Relaxed crystal structures

K3YV2O8 (P-3m1), relaxed in PBE:
{"group": "P-3m1", "cell": {"a": 5.986, "c": 7.678}, "sites": [["K", "1a", 0, 0, 0], ["K", "2d", "1/3", "2/3", 0.307], ["Y", "1b", 0, 0, 0.5], ["V", "2d", "1/3", "2/3", 0.7541], ["O", "2d", "1/3", "2/3", 0.9701], ["O", "6i", 0.1751, 0.8249, 0.6755]]}

YBO3 (R-3c), relaxed in PBE:
{"group": "R-3c", "cell": {"a": 5.002, "c": 16.781}, "sites": [["Y", "6b", 0, 0, 0], ["B", "6a", 0, 0, 0.25], ["O", "18e", 0.2774, 0, 0.25]]}

YAl(BO3)2 (R-3), relaxed in PBE:
{"group": "R-3", "cell": {"a": 4.735, "c": 15.421}, "sites": [["Y", "3a", 0, 0, 0], ["Al", "3b", 0, 0, 0.5], ["B", "6c", 0, 0, 0.2376], ["O", "18f", 0.2702, 0.9598, 0.2409]]}

YBO3 (P21/c), relaxed in PBE:
{"group": "P2_1/c", "cell": {"a": 5.947, "b": 4.118, "c": 9.37, "beta": 110.35}, "sites": [["Y", "4e", 0.2585, 0.7561, 0.5233], ["B", "4e", 0.8601, 0.8138, 0.248], ["O", "4e", 0.0989, 0.6727, 0.2512], ["O", "4e", 0.8342, 0.7416, 0.3952], ["O", "4e", 0.6524, 0.7347, 0.1152]]}

LuYAl2O6 (P21/m), relaxed in PBE:
{"group": "P2_1/m", "cell": {"a": 5.385, "b": 7.415, "c": 5.177, "beta": 89.81}, "sites": [["Y", "2e", 0.059, 0.25, 0.9857], ["Lu", "2e", 0.5606, 0.25, 0.5155], ["Al", "2c", 0, 0, 0.5], ["Al", "2b", 0.5, 0, 0], ["O", "2e", 0.4757, 0.25, 0.0976], ["O", "2e", 0.9694, 0.25, 0.4103], ["O", "4f", 0.2989, 0.0502, 0.7009], ["O", "4f", 0.7962, 0.0476, 0.7973]]}

YBe4AlO7 (F-43m), relaxed in PBE:
{"group": "F-43m", "cell": {"a": 7.552}, "sites": [["Al", "4a", 0, 0, 0], ["Y", "4d", 0.75, 0.75, 0.75], ["Be", "16e", 0.374, 0.374, 0.374], ["O", "4c", 0.25, 0.25, 0.25], ["O", "24f", 0.2522, 0, 0]]}
